Relaxed structures from a DFT study of one K atom on free-standing graphene with a six-atom hole (one ring)

They can include metastable forms and reference structures, such as a clean host or a free molecule. Learned potentials proposed many of the starting structures, and made any amorphous part.

A slab (C66K, net moment 1 μB), relaxed in r2SCAN+rVV10:
67
Lattice="14.7285 0 0 -7.3642 12.7552 0 0 0 14" pbc="T T F"
C 3.681 0.699 6.538
C 6.138 0.704 6.504
C 8.583 0.706 6.493
C 11.041 0.712 6.495
C 2.523 1.448 6.545
C 4.911 1.417 6.514
C 7.361 1.414 6.496
C 9.808 1.423 6.493
C 12.187 1.467 6.506
C 2.465 2.824 6.509
C 4.911 2.832 6.502
C 7.363 2.837 6.494
C 9.815 2.836 6.494
C 12.268 2.837 6.495
C 0.001 2.934 6.504
C 1.23 3.544 6.497
C 3.692 3.543 6.499
C 6.141 3.544 6.494
C 8.585 3.547 6.493
C 11.035 3.549 6.494
C -1.225 3.551 6.493
C -1.227 4.973 6.489
C 1.228 4.969 6.489
C 3.686 4.963 6.49
C 6.141 4.957 6.492
C 8.589 4.96 6.495
C 11.044 4.968 6.494
C -2.46 5.677 6.491
C 0.001 5.672 6.485
C 2.46 5.672 6.487
C 4.91 5.668 6.49
C 7.365 5.664 6.495
C 9.819 5.673 6.497
C -2.457 7.09 6.492
C 0 7.092 6.483
C 2.457 7.085 6.484
C 4.909 7.082 6.492
C 7.367 7.085 6.504
C 9.823 7.087 6.506
C -3.681 7.798 6.503
C -1.224 7.797 6.488
C 1.225 7.796 6.482
C 3.682 7.788 6.489
C 6.141 7.785 6.502
C 8.592 7.793 6.517
C -3.679 9.22 6.516
C -1.224 9.21 6.492
C 1.222 9.208 6.483
C 3.675 9.207 6.491
C 6.151 9.209 6.513
C 8.599 9.217 6.542
C 7.372 9.846 6.549
C -2.453 9.919 6.507
C -0.001 9.916 6.487
C 2.452 9.918 6.486
C 4.909 9.917 6.501
C -2.461 11.331 6.514
C -0.005 11.338 6.491
C 2.443 11.33 6.489
C 4.824 11.287 6.507
C -1.231 12.043 6.501
C 1.218 12.046 6.49
C 3.676 12.04 6.494
C -4.897 9.952 6.552
C -4.937 11.353 6.599
C -3.704 12.019 6.55
K -7.287 12.711 7.518

A slab (C66K, net moment 1 μB), relaxed in r2SCAN+rVV10:
67
Lattice="14.7285 0 0 -7.3642 12.7552 0 0 0 14" pbc="T T F"
C 3.685 0.712 6.468
C 6.142 0.706 6.495
C 8.587 0.704 6.537
C 4.918 1.423 6.479
C 7.365 1.414 6.514
C 2.538 1.467 6.471
C 2.458 2.837 6.469
C 4.911 2.836 6.484
C 7.363 2.836 6.512
C 9.815 2.831 6.538
C 12.261 2.822 6.539
C -0.003 2.933 6.498
C -1.233 3.544 6.51
C 3.691 3.549 6.479
C 6.141 3.546 6.501
C 8.585 3.544 6.523
C 11.034 3.542 6.532
C 1.222 3.55 6.478
C -1.231 4.968 6.502
C 1.224 4.974 6.487
C 3.682 4.968 6.495
C 6.137 4.96 6.512
C 8.584 4.957 6.521
C 11.04 4.962 6.518
C -2.463 5.671 6.508
C -0.004 5.671 6.494
C 2.456 5.677 6.496
C 4.906 5.673 6.513
C 7.36 5.664 6.522
C 9.816 5.668 6.519
C -2.46 7.084 6.503
C -0.003 7.092 6.5
C 2.454 7.09 6.515
C 4.902 7.086 6.536
C 7.358 7.085 6.536
C 9.817 7.081 6.517
C -3.685 7.788 6.507
C -1.229 7.795 6.5
C 1.221 7.797 6.513
C 3.678 7.798 6.537
C 8.584 7.785 6.53
C -3.678 9.207 6.5
C -1.225 9.208 6.5
C 1.221 9.209 6.526
C 8.575 9.208 6.535
C -4.912 9.917 6.507
C -2.456 9.917 6.493
C -0.002 9.915 6.513
C -4.827 11.287 6.496
C -2.446 11.33 6.486
C 0.002 11.337 6.515
C -3.679 12.04 6.476
C -1.221 12.046 6.496
C 1.227 12.043 6.538
C 11.044 0.699 6.587
C 9.814 1.417 6.555
C 12.203 1.446 6.587
C 6.133 7.792 6.553
C 3.676 9.22 6.562
C 6.127 9.217 6.584
C 7.354 9.846 6.582
C 2.45 9.919 6.553
C 4.894 9.952 6.602
C 2.458 11.331 6.563
C 3.7 12.019 6.604
C 4.933 11.353 6.654
K 7.3 12.718 7.532
